Relaxed structures from a DFT study of Cu at the coincidence interface of Ru(0001) with β-Si3N4(0001)

They can include metastable forms and reference structures, such as a clean host or a free molecule. Learned potentials proposed many of the starting structures, and made any amorphous part.

A periodic cell (CuN96Ru149Si72), relaxed in r2SCAN with the first 67 atoms held:
318
Lattice="13.5215 0 0 -6.7608 11.71 0 0 0 24.551" pbc="T T T"
Ru 2.24 0.791 0.638
Ru 4.955 5.45 0.638
Ru -3.128 5.488 0.618
Ru -0.438 5.472 0.638
Ru 6.314 7.772 0.618
Ru -3.189 10.163 0.618
Ru 4.944 0.763 0.735
Ru -0.457 0.888 0.662
Ru -1.814 3.144 0.735
Ru 6.22 3.066 0.662
Ru 9.002 3.11 0.68
Ru 7.588 5.405 0.707
Ru -1.715 7.775 0.707
Ru 0.995 7.759 0.662
Ru 3.627 7.806 0.735
Ru -0.434 10.147 0.68
Ru -5.877 10.243 0.707
Ru 4.95 10.166 0.68
Ru 7.614 0.785 0.839
Ru 10.392 0.82 0.839
Ru 3.578 3.05 0.823
Ru 0.849 3.183 0.823
Ru 2.329 5.48 0.823
Ru -4.508 7.808 0.788
Ru 2.273 10.108 0.839
N 11.282 1.07 21.818
N 2.063 1.39 21.819
N 6.953 1.432 21.818
N 4.525 4.998 21.819
N 0.169 5.326 21.819
N 8.827 5.316 21.804
N -2.257 8.893 21.804
N 2.044 9.211 21.818
N 6.948 9.215 21.804
Si 9.543 3.704 21.879
Si -1.563 5.524 21.944
Si 5.563 6.399 21.944
Si 5.194 9.401 21.879
Si -1.219 10.318 21.879
Si -4.003 11.5 21.944
N 4.497 0.027 22.009
Si 5.221 1.648 21.953
Si -1.186 2.462 21.953
N -2.228 3.9 22.009
Si 2.723 7.603 21.953
N 4.488 7.787 22.009
N 9.013 0.001 23.216
Si 10.805 0.17 23.215
Si 7.971 1.469 23.215
N 8.974 2.833 23.203
N 2.252 3.904 23.213
Si 8.375 6.158 23.232
N -4.508 7.808 23.184
Si -2.761 8.08 23.232
Si 7.904 9.185 23.232
Si 1.502 10.075 23.215
N -0.181 10.261 23.203
N 4.724 10.329 23.203
Si 1.597 2.174 23.281
Si 4.079 4.202 23.281
Si 1.082 5.337 23.281
N -0.166 2.264 23.372
N 4.882 2.631 23.372
N -2.109 6.414 23.38
N 6.606 6.427 23.38
N 2.041 6.818 23.372
N -4.501 10.583 23.38
Ru 10.341 3.922 2.736
Ru 4.986 8.607 2.74
Ru -1.802 10.903 2.738
Ru 0.917 1.544 2.777
Ru 3.597 1.512 2.809
Ru 6.292 1.572 2.789
Ru 11.735 1.579 2.797
Ru -0.491 3.943 2.804
Ru 2.254 3.906 2.822
Ru 4.97 3.929 2.78
Ru 7.654 3.891 2.766
Ru -1.823 6.238 2.844
Ru 0.88 6.248 2.781
Ru 9.014 6.205 2.759
Ru 3.659 6.267 2.809
Ru 6.314 6.273 2.844
Ru -3.115 8.611 2.758
Ru -0.43 8.59 2.764
Ru 2.26 8.57 2.788
Ru 7.626 8.617 2.759
Ru -4.486 10.92 2.845
Ru 6.302 10.949 2.763
Ru 8.995 1.587 2.863
Ru 0.896 10.905 2.865
Ru 3.636 10.941 2.861
Ru -0.452 0.79 4.928
Ru 2.252 0.783 4.914
Ru 4.964 0.777 4.936
Ru 7.648 0.785 4.936
Ru 10.37 0.799 4.935
Ru 0.889 3.121 4.938
Ru 3.619 3.12 4.93
Ru 6.312 3.124 4.932
Ru 9.018 3.147 4.934
Ru 11.711 3.128 4.935
Ru -0.448 5.475 4.911
Ru 2.255 5.484 4.929
Ru 4.965 5.468 4.914
Ru 7.669 5.462 4.908
Ru 10.357 5.46 4.92
Ru -4.505 7.814 4.906
Ru -1.796 7.821 4.904
Ru 0.906 7.813 4.928
Ru 3.612 7.821 4.938
Ru 6.306 7.824 4.926
Ru -0.468 10.146 4.927
Ru 2.264 10.14 4.936
Ru 4.975 10.142 4.938
Ru -3.14 10.152 4.923
Ru 7.652 10.153 4.908
Ru 9.025 6.27 7.048
Ru -3.165 8.593 7.045
Ru 0.908 1.572 7.085
Ru 3.615 1.589 7.098
Ru 6.324 1.59 7.096
Ru 9.023 1.572 7.093
Ru 11.737 1.555 7.105
Ru -0.431 3.904 7.085
Ru 2.258 3.912 7.054
Ru 4.96 3.908 7.092
Ru 7.679 3.906 7.077
Ru 10.377 3.9 7.072
Ru 3.595 6.245 7.095
Ru 6.322 6.248 7.082
Ru -1.797 6.265 7.084
Ru 0.914 6.253 7.093
Ru -0.444 8.605 7.069
Ru 2.24 8.592 7.093
Ru 4.946 8.602 7.084
Ru 7.678 8.587 7.051
Ru -4.51 10.934 7.089
Ru 0.905 10.943 7.095
Ru 3.609 10.928 7.084
Ru 6.311 10.932 7.069
Ru -1.786 10.953 7.075
Ru -3.164 5.49 9.146
Ru -3.141 10.142 9.149
Ru 2.254 0.81 9.164
Ru 7.68 0.807 9.226
Ru 10.388 0.778 9.206
Ru 13.074 0.767 9.244
Ru 4.975 0.863 9.216
Ru -1.736 3.086 9.189
Ru 9.029 3.116 9.224
Ru -0.424 5.469 9.163
Ru 4.946 5.457 9.166
Ru 7.734 5.465 9.155
Ru -4.502 7.817 9.234
Ru 3.546 7.781 9.212
Ru 6.327 7.821 9.15
Ru -1.818 7.878 9.152
Ru 7.624 10.11 9.161
Ru -0.434 10.165 9.216
Ru 2.255 10.159 9.227
Ru 4.95 10.172 9.229
Ru 0.899 3.098 9.263
Ru 3.643 3.145 9.264
Ru 6.335 3.168 9.254
Ru 2.229 5.489 9.264
Ru 0.873 7.812 9.254
Ru -1.833 6.294 11.117
Ru 6.368 6.27 11.117
Ru -4.502 10.884 11.109
Ru 10.516 3.928 11.198
Ru 4.904 8.473 11.222
Ru -1.862 11.043 11.224
Cu 11.761 1.399 11.325
Ru 9.069 1.534 11.303
Ru 6.464 1.647 11.294
Ru 2.261 3.907 11.258
Ru 7.701 4.013 11.342
Ru 9.062 6.189 11.306
Ru -3.106 8.645 11.308
Ru -0.536 8.571 11.329
Ru 7.602 8.61 11.304
Ru 2.148 8.678 11.287
Ru 6.407 10.848 11.345
Ru 3.56 10.929 11.3
Ru 0.939 10.991 11.273
Ru 0.983 1.512 11.352
Ru 3.553 1.657 11.388
Ru -0.344 3.886 11.376
Ru 4.975 3.994 11.356
Ru 0.819 6.204 11.367
Ru 3.549 6.162 11.383
N 2.1 1.38 13.219
N 4.501 5.022 13.224
N 0.145 5.28 13.225
N 8.67 5.264 13.214
N -2.156 8.76 13.227
N 7 9.375 13.223
N 11.232 1.19 13.265
N 6.814 1.371 13.325
Si 5.105 1.542 13.324
Si -1.23 2.562 13.287
Si 9.372 3.689 13.296
N 11.134 3.945 13.34
Si -1.59 5.564 13.282
Si 5.626 6.374 13.283
Si 2.861 7.544 13.329
N 2.162 9.113 13.326
Si 5.287 9.527 13.311
Si -1.157 10.154 13.313
Si -4.046 11.441 13.284
N 4.633 7.873 13.359
N -2.253 11.556 13.36
N 2.242 3.892 14.52
Si 10.75 0.249 14.609
Si 7.911 1.38 14.632
Si 1.553 2.282 14.611
Si 3.981 4.105 14.618
Si 1.196 5.293 14.619
Si 8.277 6.19 14.63
N 9.008 7.795 14.57
Si -2.759 7.958 14.636
Si 7.991 9.236 14.636
Si 1.593 10.057 14.63
N 2.24 11.698 14.558
N -0.201 2.478 14.697
N 4.665 2.484 14.721
N 8.922 2.822 14.71
N -2.055 6.374 14.741
N 6.554 6.369 14.742
N 2.262 6.693 14.724
N -0.162 10.214 14.709
N 4.74 10.362 14.706
N -4.514 10.639 14.744
N 11.256 1.049 16.101
N 2.012 1.424 16.092
N 6.965 1.417 16.117
Si 5.215 1.616 16.142
Si -1.216 2.461 16.128
Si 9.492 3.703 16.114
N 11.258 3.884 16.104
N 4.504 4.933 16.095
N 0.222 5.33 16.097
N 8.779 5.322 16.087
Si -1.541 5.498 16.142
Si 5.533 6.373 16.141
Si 2.74 7.607 16.142
N 4.497 7.808 16.108
N -2.25 8.834 16.088
N 2.037 9.221 16.116
N 6.98 9.239 16.088
Si 5.22 9.431 16.115
Si -1.208 10.265 16.117
Si -4.009 11.525 16.142
N -2.249 11.705 16.111
Si 10.765 0.19 17.531
Si 7.962 1.421 17.539
Si 1.532 2.282 17.533
N 2.248 3.898 17.52
Si 4.005 4.088 17.538
Si 1.207 5.325 17.538
Si 8.293 6.186 17.524
N 9.01 7.802 17.516
Si -2.753 7.987 17.527
Si 7.97 9.231 17.526
Si 1.538 10.086 17.538
N 2.247 11.705 17.53
N -0.227 2.453 17.569
N 4.735 2.478 17.58
N 8.991 2.862 17.554
N -2.019 6.374 17.576
N 6.529 6.356 17.575
N 2.235 6.762 17.581
N -0.225 10.255 17.553
N 4.741 10.289 17.551
N -4.523 10.674 17.577
N 4.501 -0.001 19.029
N 11.283 1.032 18.975
N 2.012 1.419 18.98
N 6.978 1.448 18.983
Si 5.217 1.617 19.026
Si -1.211 2.472 19.02
Si 9.51 3.712 18.987
N 11.268 3.901 19.026
N 4.517 4.936 18.981
N 0.22 5.345 18.983
N 8.773 5.323 18.965
Si -1.541 5.516 19.022
Si 5.545 6.376 19.02
Si 2.744 7.612 19.026
N 4.503 7.801 19.027
N -2.243 8.838 18.965
N 2.01 9.221 18.981
N 6.981 9.251 18.966
Si 5.218 9.419 18.988
Si -1.217 10.282 18.989
Si -4.016 11.52 19.021
N 9.012 0 20.439
Si 10.776 0.181 20.406
Si 7.975 1.436 20.408
Si 1.536 2.284 20.416
N 9.017 2.866 20.42
N 2.251 3.902 20.441
Si 4.009 4.093 20.418
Si 1.207 5.33 20.418
Si 8.295 6.193 20.395
N 9.012 7.806 20.416
Si -2.754 7.992 20.397
Si 7.974 9.233 20.396
Si 1.526 10.092 20.407
N -0.233 10.28 20.419
N 4.732 10.273 20.418
N -0.219 2.461 20.466
N 4.734 2.485 20.47
N -2.031 6.38 20.466
N 6.538 6.372 20.465
N 2.238 6.761 20.471
N -4.514 10.665 20.466

A slab (CuN96Ru149Si72), relaxed in r2SCAN with the first 67 atoms held:
318
Lattice="13.5215 0 0 -6.7608 11.71 0 0 0 35.77" pbc="T T F"
N 11.282 1.07 15.294
N 2.063 1.39 15.295
N 6.953 1.432 15.294
N 4.525 4.998 15.295
N 0.169 5.326 15.295
N 8.827 5.316 15.28
N -2.257 8.893 15.28
N 2.044 9.211 15.294
N 6.948 9.215 15.28
Si 5.221 1.648 15.429
Si -1.186 2.462 15.429
Si 9.543 3.704 15.356
Si -1.563 5.524 15.421
Si 5.563 6.399 15.421
Si 2.723 7.604 15.429
Si 5.194 9.401 15.356
Si -1.219 10.318 15.356
Si -4.003 11.5 15.421
N 4.496 0.027 15.486
N -2.228 3.9 15.486
N 4.488 7.787 15.486
N 9.013 0.001 16.692
Si 10.805 0.17 16.692
Si 7.971 1.469 16.692
N 8.974 2.833 16.679
N 2.252 3.904 16.69
Si 8.375 6.158 16.708
N -4.508 7.808 16.66
Si -2.761 8.08 16.708
Si 7.904 9.185 16.708
Si 1.502 10.075 16.692
N -0.181 10.261 16.679
N 4.724 10.329 16.679
Si 1.597 2.174 16.758
N -0.166 2.264 16.848
N 4.882 2.631 16.848
Si 4.079 4.202 16.758
Si 1.082 5.337 16.758
N 2.041 6.818 16.848
N -2.109 6.414 16.856
N 6.606 6.427 16.856
N -4.501 10.583 16.856
Ru -3.128 5.488 18.645
Ru 6.313 7.772 18.645
Ru -3.189 10.163 18.645
Ru 2.24 0.791 18.666
Ru -0.457 0.888 18.69
Ru 6.22 3.066 18.69
Ru 9.002 3.11 18.708
Ru 4.955 5.45 18.666
Ru 7.588 5.405 18.734
Ru -0.438 5.472 18.666
Ru -1.716 7.775 18.734
Ru 0.995 7.76 18.69
Ru -0.434 10.147 18.708
Ru -5.877 10.243 18.734
Ru 4.95 10.166 18.708
Ru 4.944 0.763 18.763
Ru 3.578 3.05 18.85
Ru -1.814 3.144 18.763
Ru 0.849 3.183 18.85
Ru 2.329 5.48 18.85
Ru -4.508 7.808 18.815
Ru 3.627 7.806 18.763
Ru 7.614 0.785 18.866
Ru 10.392 0.82 18.866
Ru 2.272 10.108 18.866
N 4.504 0.002 6.5
N -2.253 3.906 6.5
N 4.506 7.806 6.5
N 11.256 1.064 6.699
N 2.05 1.436 6.706
N 6.972 1.413 6.7
N 4.492 4.963 6.706
N 0.216 5.314 6.706
N 8.809 5.338 6.694
N -2.267 8.867 6.694
N 2.051 9.238 6.7
N 6.976 9.219 6.694
Si 2.808 0.046 6.944
Si 5.39 1.45 6.945
Si 12.079 2.415 6.945
Si 9.569 3.948 6.933
Si -1.367 5.352 6.944
Si 5.316 6.315 6.944
Si 2.81 7.849 6.945
Si 5.393 9.256 6.933
Si -1.444 10.22 6.933
Si 10.762 0.188 8.049
Si 7.977 1.423 8.049
Si 8.298 6.202 8.045
Si -2.76 7.992 8.045
Si 7.979 9.23 8.045
Si 1.539 10.103 8.049
N 9.013 0.001 8.077
Si 1.538 2.299 8.057
N 9.059 2.851 8.14
N 2.252 3.905 8.087
Si 4.001 4.089 8.057
Si 1.219 5.327 8.057
N -4.508 7.808 8.071
N 4.697 10.247 8.14
N -0.238 10.326 8.14
N 4.696 2.439 8.154
N -0.238 2.521 8.154
N -2.063 6.343 8.151
N 6.522 6.423 8.151
N 2.299 6.753 8.154
N -4.462 10.658 8.151
N 4.505 0.001 9.553
N 11.294 1.003 9.569
N 1.978 1.429 9.576
N 7.005 1.475 9.569
Si 5.247 1.623 9.623
Si -1.221 2.451 9.623
Si 9.491 3.737 9.606
N -2.255 3.905 9.553
N 4.534 4.905 9.576
N 8.739 5.332 9.562
N 0.245 5.38 9.576
Si -1.512 5.526 9.621
Si 5.539 6.354 9.62
Si 2.731 7.639 9.623
N 4.507 7.807 9.553
N -2.228 8.808 9.562
N 1.98 9.235 9.569
N 7.006 9.283 9.562
Si 5.249 9.43 9.606
Si -1.222 10.257 9.606
Si -4.031 11.544 9.62
N 9.013 0.001 11.019
Si 10.769 0.186 11.005
Si 7.976 1.429 11.005
Si 1.534 2.293 11.014
N -0.229 2.47 11.05
N 4.735 2.473 11.05
N 9.012 2.868 11.027
N 2.252 3.905 11.025
Si 4.007 4.088 11.014
Si 1.216 5.333 11.014
Si 8.294 6.198 10.998
N -2.024 6.376 11.046
N 6.531 6.372 11.046
N 2.251 6.771 11.05
N -4.508 7.808 11.005
Si -2.755 7.99 10.998
Si 7.979 9.236 10.998
Si 1.534 10.099 11.005
N -0.229 10.277 11.027
N 4.735 10.279 11.027
N -4.511 10.675 11.046
N 11.289 1.031 12.45
N 6.984 1.457 12.45
N 8.771 5.327 12.44
N -2.238 8.838 12.44
N 2.006 9.225 12.45
N 6.986 9.259 12.44
N 4.503 0.003 12.497
N 2.009 1.421 12.458
Si 5.223 1.619 12.501
Si -1.212 2.475 12.501
Si 9.512 3.72 12.467
N -2.252 3.906 12.497
N 4.525 4.935 12.458
N 0.224 5.358 12.458
Si -1.535 5.52 12.496
Si 5.546 6.377 12.496
Si 2.747 7.62 12.501
N 4.506 7.804 12.497
Si 5.224 9.419 12.467
Si -1.218 10.284 12.467
Si -4.014 11.526 12.496
N 9.013 0.001 13.916
Si 10.776 0.182 13.882
Si 7.975 1.437 13.882
Si 1.538 2.287 13.895
N -0.219 2.465 13.943
N 4.735 2.485 13.943
N 9.019 2.868 13.894
N 2.252 3.905 13.923
Si 4.011 4.094 13.895
Si 1.209 5.333 13.895
Si 8.296 6.196 13.872
N -2.031 6.381 13.94
N 6.539 6.376 13.94
N 2.241 6.765 13.943
N -4.508 7.808 13.895
Si -2.753 7.993 13.872
Si 7.975 9.235 13.872
Si 1.528 10.094 13.882
N -0.233 10.283 13.894
N 4.732 10.273 13.894
N -4.511 10.667 13.94
Ru 0.913 1.538 20.811
Ru 3.591 1.503 20.829
Ru 6.287 1.565 20.817
Ru 11.735 1.576 20.814
Ru -0.495 3.941 20.829
Ru 4.967 3.924 20.808
Ru 7.649 3.886 20.795
Ru 10.34 3.92 20.769
Ru 0.873 6.242 20.806
Ru 9.008 6.202 20.791
Ru 3.659 6.263 20.832
Ru -3.118 8.603 20.791
Ru -0.434 8.584 20.795
Ru 2.26 8.561 20.814
Ru 4.984 8.599 20.767
Ru 7.626 8.61 20.791
Ru -1.806 10.896 20.768
Ru 6.303 10.946 20.791
Ru 8.991 1.58 20.887
Ru 2.252 3.901 20.854
Ru -1.828 6.235 20.871
Ru 6.312 6.272 20.871
Ru -4.491 10.912 20.87
Ru 0.893 10.898 20.887
Ru 3.633 10.937 20.897
Ru 2.248 0.773 22.946
Ru 3.617 3.111 22.95
Ru -0.457 5.471 22.944
Ru 2.256 5.483 22.949
Ru 4.963 5.465 22.945
Ru 7.664 5.462 22.939
Ru 10.348 5.46 22.947
Ru -1.802 7.811 22.941
Ru 6.312 7.824 22.948
Ru -3.144 10.14 22.946
Ru 7.656 10.15 22.94
Ru 4.962 0.764 22.966
Ru 7.644 0.777 22.968
Ru 10.369 0.797 22.958
Ru 13.066 0.784 22.965
Ru 0.883 3.117 22.951
Ru 6.306 3.117 22.954
Ru 9.012 3.145 22.954
Ru 11.701 3.129 22.965
Ru 0.906 7.808 22.953
Ru 3.616 7.819 22.977
Ru 9.012 7.807 22.96
Ru -0.472 10.138 22.954
Ru 2.265 10.138 22.957
Ru 4.976 10.14 22.953
Ru 0.902 1.561 25.117
Ru 3.601 1.561 25.109
Ru 6.308 1.562 25.12
Ru 9.012 1.564 25.11
Ru 11.721 1.563 25.112
Ru -0.451 3.903 25.109
Ru 2.253 3.901 25.087
Ru 4.953 3.902 25.11
Ru 7.659 3.903 25.106
Ru 10.361 3.905 25.116
Ru -1.805 6.242 25.116
Ru 0.898 6.241 25.112
Ru 3.606 6.24 25.115
Ru 6.31 6.247 25.114
Ru 9.008 6.242 25.104
Ru -3.155 8.586 25.102
Ru -0.453 8.583 25.111
Ru 2.247 8.579 25.11
Ru 4.964 8.588 25.108
Ru 7.661 8.587 25.107
Ru -4.508 10.922 25.117
Ru -1.805 10.921 25.113
Ru 0.899 10.922 25.111
Ru 3.606 10.928 25.119
Ru 6.313 10.926 25.106
Ru 2.253 0.777 27.238
Ru 7.664 0.775 27.239
Ru 10.366 0.758 27.213
Ru 13.068 0.776 27.247
Ru 0.9 3.121 27.242
Ru 3.604 3.118 27.248
Ru 6.307 3.122 27.249
Ru 9.012 3.123 27.244
Ru -0.448 5.457 27.241
Ru 2.251 5.46 27.24
Ru 4.957 5.459 27.237
Ru 7.657 5.459 27.243
Ru 10.362 5.47 27.238
Ru -1.812 7.801 27.238
Ru 3.606 7.807 27.248
Ru 6.312 7.804 27.246
Ru -3.157 10.148 27.247
Ru -0.453 10.139 27.244
Ru 7.662 10.14 27.244
Ru 2.272 10.152 27.215
Ru 4.939 10.155 27.215
Ru 4.954 0.775 27.251
Ru 11.716 3.123 27.254
Ru -4.504 7.8 27.25
Ru 0.898 7.8 27.252
Ru 0.903 1.563 29.294
Ru 3.604 1.556 29.289
Ru 6.306 1.56 29.293
Ru 9.015 1.576 29.282
Ru 11.717 1.573 29.283
Ru -0.473 3.866 29.29
Ru 2.256 3.899 29.282
Ru 4.951 3.897 29.29
Ru 7.682 3.865 29.288
Ru 10.364 3.917 29.285
Ru -1.8 6.236 29.294
Ru 3.604 6.236 29.292
Ru 9.008 6.236 29.291
Ru 0.923 6.272 29.29
Ru 6.287 6.274 29.294
Ru -3.157 8.59 29.292
Ru -0.466 8.575 29.285
Ru 2.238 8.572 29.283
Ru 4.971 8.574 29.284
Ru 7.672 8.575 29.288
Ru -4.553 10.926 29.296
Ru -1.761 10.924 29.29
Ru 0.88 10.917 29.282
Ru 6.327 10.915 29.282
Cu 3.604 10.924 29.386

A slab (CuN96Ru150Si72), relaxed in r2SCAN with the first 67 atoms held:
319
Lattice="13.5215 0 0 -6.7608 11.71 0 0 0 35.77" pbc="T T F"
N 11.282 1.07 15.294
N 2.063 1.39 15.295
N 6.953 1.432 15.294
N 4.525 4.998 15.295
N 0.169 5.326 15.295
N 8.827 5.316 15.28
N -2.257 8.893 15.28
N 2.044 9.211 15.294
N 6.948 9.215 15.28
Si 5.221 1.648 15.429
Si -1.186 2.462 15.429
Si 9.543 3.704 15.356
Si -1.563 5.524 15.421
Si 5.563 6.399 15.421
Si 2.723 7.604 15.429
Si 5.194 9.401 15.356
Si -1.219 10.318 15.356
Si -4.003 11.5 15.421
N 4.496 0.027 15.486
N -2.228 3.9 15.486
N 4.488 7.787 15.486
N 9.013 0.001 16.692
Si 10.805 0.17 16.692
Si 7.971 1.469 16.692
N 8.974 2.833 16.679
N 2.252 3.904 16.69
Si 8.375 6.158 16.708
N -4.508 7.808 16.66
Si -2.761 8.08 16.708
Si 7.904 9.185 16.708
Si 1.502 10.075 16.692
N -0.181 10.261 16.679
N 4.724 10.329 16.679
Si 1.597 2.174 16.758
N -0.166 2.264 16.848
N 4.882 2.631 16.848
Si 4.079 4.202 16.758
Si 1.082 5.337 16.758
N 2.041 6.818 16.848
N -2.109 6.414 16.856
N 6.606 6.427 16.856
N -4.501 10.583 16.856
Ru -3.128 5.488 18.645
Ru 6.313 7.772 18.645
Ru -3.189 10.163 18.645
Ru 2.24 0.791 18.666
Ru -0.457 0.888 18.69
Ru 6.22 3.066 18.69
Ru 9.002 3.11 18.708
Ru 4.955 5.45 18.666
Ru 7.588 5.405 18.734
Ru -0.438 5.472 18.666
Ru -1.716 7.775 18.734
Ru 0.995 7.76 18.69
Ru -0.434 10.147 18.708
Ru -5.877 10.243 18.734
Ru 4.95 10.166 18.708
Ru 4.944 0.763 18.763
Ru 3.578 3.05 18.85
Ru -1.814 3.144 18.763
Ru 0.849 3.183 18.85
Ru 2.329 5.48 18.85
Ru -4.508 7.808 18.815
Ru 3.627 7.806 18.763
Ru 7.614 0.785 18.866
Ru 10.392 0.82 18.866
Ru 2.272 10.108 18.866
N 4.458 0.017 6.502
N 11.264 3.853 6.506
N 4.537 7.81 6.502
Cu -6.455 11.573 6.461
N 11.566 0.896 6.713
N 1.756 1.27 6.739
N 6.95 1.426 6.702
N 4.484 4.955 6.697
N 0.2 5.289 6.694
N 8.805 5.327 6.684
N -2.267 8.876 6.681
N 2.086 9.24 6.685
N 6.944 9.541 6.722
Si -4.091 11.574 6.759
Si 9.563 3.94 6.934
Si -1.381 5.329 6.949
Si 5.313 6.299 6.945
Si 2.819 7.84 6.941
Si -1.471 10.248 6.928
Si 5.365 1.425 6.957
Si 12.124 2.401 6.976
Si 5.349 9.281 6.967
N 9.039 0.016 8.024
Si 7.968 1.42 8.041
N 2.247 3.878 8.048
Si 1.209 5.309 8.045
Si 8.297 6.199 8.037
N 8.987 7.815 8.021
Si -2.767 8.003 8.028
Si 1.545 10.107 8.03
Si 10.793 0.171 8.069
Si 1.511 2.28 8.092
N 4.659 2.424 8.148
N 9.087 2.827 8.128
Si 3.995 4.077 8.055
N -2.082 6.337 8.135
N 6.521 6.454 8.134
N 2.297 6.741 8.138
Si 7.994 9.263 8.086
N -0.234 10.332 8.117
N -0.243 2.581 8.204
N 4.641 10.216 8.188
N -4.419 10.621 8.199
N 8.728 5.33 9.547
N 4.494 7.794 9.548
N -2.224 8.8 9.547
N 11.299 1.012 9.567
N 1.989 1.421 9.577
N 7.008 1.481 9.557
Si 5.245 1.617 9.623
Si 9.489 3.737 9.608
N 11.257 3.917 9.556
N 4.534 4.898 9.561
N 0.244 5.382 9.563
Si -1.515 5.536 9.619
Si 5.533 6.35 9.621
Si 2.716 7.635 9.618
N 1.974 9.236 9.551
N 6.99 9.273 9.564
Si 5.23 9.409 9.64
Si -1.212 10.251 9.598
Si -4.004 11.535 9.615
N -2.235 11.706 9.554
Si -1.229 2.475 9.657
N 9.012 0.001 10.994
Si 10.764 0.188 11.013
Si 7.973 1.43 11.004
Si 1.54 2.29 11.021
N 4.737 2.472 11.042
N 9.01 2.868 11.019
N 2.253 3.905 11.003
Si 4.009 4.085 11.013
Si 1.213 5.332 11.012
Si 8.291 6.198 10.996
N -2.024 6.379 11.04
N 6.528 6.37 11.036
N 2.244 6.772 11.041
N 9.012 7.808 10.98
Si -2.753 7.993 10.995
Si 7.981 9.24 11.007
Si 1.533 10.095 11.001
N -0.227 10.268 11.018
N 4.73 10.28 11.037
N -4.507 10.677 11.046
N -0.225 2.473 11.061
N 11.286 1.033 12.448
N 6.984 1.456 12.443
N 4.523 4.935 12.45
N 8.77 5.328 12.431
N -2.24 8.839 12.432
N 2.009 9.226 12.441
N 6.986 9.258 12.439
N 4.504 0.003 12.487
N 2.013 1.422 12.458
Si 5.223 1.618 12.502
Si -1.212 2.476 12.514
Si 9.511 3.721 12.468
N -2.252 3.907 12.487
N 0.223 5.356 12.451
Si -1.536 5.521 12.498
Si 5.545 6.376 12.497
Si 2.745 7.62 12.5
N 4.506 7.804 12.484
Si 5.224 9.419 12.48
Si -1.217 10.283 12.465
Si -4.012 11.525 12.5
N 9.012 0 13.9
Si 10.773 0.183 13.89
Si 7.973 1.436 13.886
Si 1.541 2.287 13.902
N -0.217 2.465 13.942
N 4.736 2.486 13.936
N 9.018 2.868 13.886
N 2.253 3.906 13.908
Si 4.011 4.096 13.899
Si 1.207 5.332 13.899
Si 8.298 6.195 13.876
N -2.031 6.382 13.932
N 6.539 6.375 13.931
N 2.24 6.765 13.934
N -4.508 7.808 13.881
Si -2.752 7.995 13.876
Si 7.976 9.235 13.879
Si 1.528 10.092 13.885
N -0.232 10.281 13.886
N 4.731 10.275 13.892
N -4.511 10.666 13.935
Ru 0.914 1.538 20.808
Ru 3.59 1.502 20.83
Ru 6.286 1.565 20.815
Ru 11.733 1.575 20.816
Ru -0.495 3.942 20.829
Ru 4.968 3.925 20.808
Ru 7.648 3.887 20.794
Ru 10.34 3.92 20.768
Ru 0.873 6.242 20.807
Ru 9.008 6.202 20.79
Ru 3.661 6.261 20.829
Ru -3.117 8.602 20.791
Ru -0.433 8.584 20.794
Ru 2.259 8.563 20.817
Ru 4.985 8.599 20.769
Ru 7.627 8.61 20.79
Ru -1.807 10.896 20.767
Ru 6.304 10.945 20.793
Ru 8.991 1.58 20.888
Ru 2.252 3.901 20.853
Ru -1.828 6.235 20.872
Ru 6.312 6.27 20.872
Ru -4.49 10.912 20.871
Ru 0.894 10.898 20.887
Ru 3.634 10.936 20.889
Ru 2.248 0.773 22.945
Ru 0.883 3.118 22.949
Ru 3.617 3.111 22.949
Ru -0.456 5.471 22.944
Ru 2.256 5.482 22.948
Ru 4.964 5.465 22.944
Ru 7.664 5.461 22.94
Ru 10.348 5.459 22.947
Ru -1.802 7.811 22.941
Ru 6.311 7.824 22.947
Ru -3.144 10.14 22.947
Ru 7.656 10.149 22.941
Ru 4.962 0.764 22.965
Ru 7.645 0.776 22.958
Ru 10.369 0.796 22.958
Ru 13.065 0.784 22.954
Ru 6.306 3.118 22.953
Ru 9.012 3.144 22.954
Ru 11.701 3.128 22.964
Ru 0.906 7.809 22.953
Ru 3.616 7.819 22.965
Ru 9.013 7.807 22.959
Ru -0.471 10.138 22.955
Ru 2.265 10.14 22.958
Ru 4.976 10.14 22.955
Ru 0.903 1.561 25.111
Ru 3.601 1.559 25.109
Ru 6.306 1.562 25.114
Ru 9.012 1.56 25.114
Ru 11.722 1.56 25.115
Ru -0.451 3.903 25.109
Ru 2.252 3.901 25.088
Ru 4.954 3.903 25.111
Ru 7.658 3.904 25.107
Ru 10.362 3.905 25.112
Ru -1.807 6.243 25.115
Ru 0.899 6.24 25.111
Ru 3.606 6.24 25.11
Ru 6.31 6.246 25.114
Ru 9.01 6.242 25.103
Ru -3.155 8.584 25.102
Ru -0.453 8.583 25.107
Ru 2.251 8.579 25.114
Ru 4.961 8.587 25.113
Ru 7.661 8.587 25.102
Ru -4.507 10.924 25.116
Ru -1.806 10.922 25.113
Ru 0.901 10.925 25.115
Ru 3.605 10.928 25.115
Ru 6.311 10.928 25.109
Ru -0.449 0.777 27.248
Ru 2.252 0.778 27.237
Ru 4.955 0.776 27.25
Ru 7.661 0.777 27.24
Ru 10.365 0.777 27.241
Ru 0.9 3.12 27.241
Ru 3.604 3.118 27.241
Ru 6.307 3.121 27.248
Ru 9.011 3.121 27.241
Ru -0.453 5.46 27.237
Ru 2.253 5.461 27.24
Ru 4.956 5.461 27.236
Ru 7.662 5.463 27.239
Ru 10.363 5.463 27.242
Ru -1.806 7.804 27.24
Ru 0.898 7.801 27.249
Ru 6.311 7.804 27.242
Ru -3.157 10.142 27.242
Ru -0.452 10.143 27.241
Ru 2.252 10.144 27.242
Ru 4.958 10.146 27.241
Ru 7.661 10.142 27.24
Ru 11.717 3.121 27.251
Ru 3.606 7.802 27.251
Ru 9.013 7.803 27.253
Ru 0.899 1.561 29.289
Ru 3.605 1.556 29.288
Ru 6.309 1.559 29.288
Ru 9.012 1.557 29.288
Ru 11.719 1.556 29.288
Ru -0.453 3.898 29.288
Ru 2.253 3.899 29.281
Ru 4.953 3.897 29.288
Ru 7.662 3.9 29.287
Ru 10.363 3.901 29.287
Ru -1.803 6.241 29.293
Ru 0.903 6.24 29.288
Ru 3.604 6.242 29.288
Ru 6.307 6.24 29.293
Ru 9.012 6.241 29.29
Ru -3.156 8.583 29.29
Ru -0.454 8.584 29.288
Ru 2.25 8.581 29.288
Ru 4.96 8.584 29.288
Ru 7.66 8.583 29.29
Ru -4.509 10.927 29.294
Ru -1.806 10.922 29.288
Ru 0.901 10.926 29.288
Ru 3.603 10.926 29.289
Ru 6.31 10.923 29.287
